Relaxed structures: Si0.5625Ge0.3125Sn0.125/Si0.46875Ge0.53125 on Ge(001)

Each layer is strained to the substrate's lattice, and an alloy is one quasirandom cell.

A superlattice of the two layers (Ge45Si46Sn5), relaxed in r2SCAN:
96
Lattice="7.9903 0 0 0 7.9903 0 0 0 33.2255" pbc="T T T"
Ge 3.957 4.001 0.725
Si 3.952 7.983 0.71
Ge 0.033 4.013 0.768
Ge 0.036 7.973 0.752
Si 2.031 0.009 2.115
Ge 5.979 4.099 2.106
Ge 5.95 7.888 2.068
Si 2.007 3.984 2.166
Si 2.031 6.016 3.431
Si 1.99 1.97 3.488
Si 5.954 6.002 3.526
Sn 6.008 1.99 3.595
Ge 0.035 6.013 4.811
Si 3.954 6.009 4.832
Si 0.167 1.974 4.982
Ge 3.838 1.978 5.011
Si 0.149 4.019 6.193
Si 3.85 4.078 6.209
Si 3.94 7.904 6.288
Si 0.062 7.959 6.273
Si 1.995 4.135 7.636
Sn 5.996 4.062 7.597
Si 1.994 7.857 7.638
Ge 6.002 7.908 7.597
Sn 2.002 1.996 9.087
Si 1.967 6.002 9.063
Ge 6.022 6.075 9.199
Sn 5.978 1.903 9.251
Si 0.077 6.018 10.489
Ge 3.911 6.04 10.511
Si 0.044 1.987 10.717
Si 3.94 1.956 10.745
Ge 0.066 4.068 11.94
Ge 3.931 4.029 11.97
Ge 0.084 7.929 11.974
Si 3.914 7.958 12.001
Ge 5.999 4.139 13.278
Ge 5.969 7.85 13.267
Si 1.991 4.024 13.418
Si 2.018 7.961 13.426
Si 1.972 1.995 14.723
Sn 6.027 2 14.723
Si 2.025 5.994 14.764
Si 5.965 5.993 14.76
Si 3.996 5.99 16.1
Ge 7.989 5.998 16.103
Si 0.126 1.995 16.181
Ge 3.881 2.003 16.16
Ge 0.001 0.013 17.538
Ge 0.048 3.986 17.532
Ge 3.955 4.037 17.52
Ge 4.003 7.952 17.514
Si 5.987 0.028 18.895
Si 2.008 4.024 18.922
Ge 5.989 3.967 18.905
Ge 2.011 7.96 18.936
Ge 2.032 2.03 20.273
Si 5.965 1.966 20.265
Ge 2.02 5.957 20.337
Ge 5.975 6.026 20.274
Si 4.025 1.997 21.637
Ge 7.964 1.996 21.641
Si 4.011 5.992 21.683
Ge 7.978 5.992 21.708
Si 0.022 0.018 23.03
Si 3.976 0.013 22.97
Si 4.036 3.981 22.97
Si 7.954 3.976 23.029
Si 2.014 0.032 24.33
Ge 5.979 0.03 24.341
Ge 2.015 3.963 24.328
Si 5.979 3.964 24.34
Si 2.028 1.969 25.698
Si 5.962 2.027 25.7
Ge 2.028 6.024 25.703
Ge 5.962 5.96 25.703
Si 3.999 1.998 27.027
Ge 7.987 2 27.034
Si 4 5.993 27.084
Ge 7.984 5.991 27.095
Ge 4.036 0.018 28.415
Ge 3.969 3.978 28.414
Ge 7.946 0.019 28.482
Ge 0.023 3.977 28.49
Ge 2.015 0.018 29.806
Si 2.022 3.978 29.824
Si 5.969 0.033 29.866
Ge 5.965 3.962 29.861
Ge 2.032 2.02 31.225
Si 5.952 1.972 31.238
Ge 2.039 5.971 31.163
Ge 5.948 6.02 31.228
Si 4.013 1.973 32.61
Ge 7.963 2 32.587
Ge 0.03 5.99 32.556
Si 3.958 6.015 32.601
